Relaxed crystal structures

Si2Se (Cmcm), relaxed in PBEsol:
{"group": "Cmcm", "cell": {"a": 3.913, "b": 19.361, "c": 3.598}, "sites": [["Si", "4c", 0, 0.0374, 0.25], ["Si", "4c", 0, 0.6052, 0.25], ["Se", "4c", 0, 0.3188, 0.25]]}
